Relaxed crystal structures

BaSeF (C2/m), relaxed in r2SCAN:
{"group": "C2/m", "cell": {"a": 6.3, "b": 6.398, "c": 7.551, "beta": 103.59}, "sites": [["Ba", "4i", 0.2072, 0, 0.8016], ["Se", "4i", 0.3502, 0, 0.371], ["F", "4g", 0, 0.2388, 0]]}

BaSeF (Cmce), relaxed in r2SCAN:
{"group": "Cmce", "cell": {"a": 14.358, "b": 6.55, "c": 6.543}, "sites": [["Ba", "8d", 0.1531, 0, 0], ["F", "8e", 0.25, 0.2444, 0.25], ["Se", "8f", 0, 0.3704, 0.1296]]}

BaSeF (Cmce), relaxed in HSEsol:
{"group": "Cmce", "cell": {"a": 14.273, "b": 6.443, "c": 6.439}, "sites": [["Ba", "8d", 0.1528, 0, 0], ["F", "8e", 0.25, 0.2444, 0.25], ["Se", "8f", 0, 0.3697, 0.1305]]}

BaSBr (Immm), relaxed in r2SCAN:
{"group": "Immm", "cell": {"a": 4.519, "b": 6.237, "c": 15.154}, "sites": [["Ba", "4i", 0, 0, 0.3657], ["S", "4g", 0, 0.3298, 0], ["Br", "4j", 0.5, 0, 0.2084]]}

BaSBr (P21/c), relaxed in r2SCAN:
{"group": "P2_1/c", "cell": {"a": 4.934, "b": 19.159, "c": 8.5, "beta": 89.61}, "sites": [["Ba", "4e", 0.2063, 0.1876, 0.1965], ["Ba", "4e", 0.2156, 0.5526, 0.7745], ["Br", "4e", 0.2498, 0.9427, 0.8701], ["Br", "4e", 0.382, 0.7083, 0.617], ["S", "4e", 0.2994, 0.419, 0.9963], ["S", "4e", 0.0453, 0.3331, 0.0361]]}

Ba3ZnO4 (Pnma), relaxed in r2SCAN:
{"group": "Pnma", "cell": {"a": 7.67, "b": 10.56, "c": 7.798}, "sites": [["Ba", "4c", 0.4574, 0.25, 0.117], ["Ba", "8d", 0.1353, 0.0772, 0.8091], ["Zn", "4c", -0.1567, 0.25, -0.023], ["O", "4c", 0.8802, 0.25, 0.7201], ["O", "4c", 0.0833, 0.25, 0.0634], ["O", "8d", 0.7054, 0.0964, 0.0225]]}

BaBr2 (Pnma), relaxed in r2SCAN:
{"group": "Pnma", "cell": {"a": 8.322, "b": 4.992, "c": 9.985}, "sites": [["Ba", "4c", 0.248, 0.25, 0.117], ["Br", "4c", 0.1429, 0.25, 0.4293], ["Br", "4c", 0.0265, 0.25, 0.8316]]}
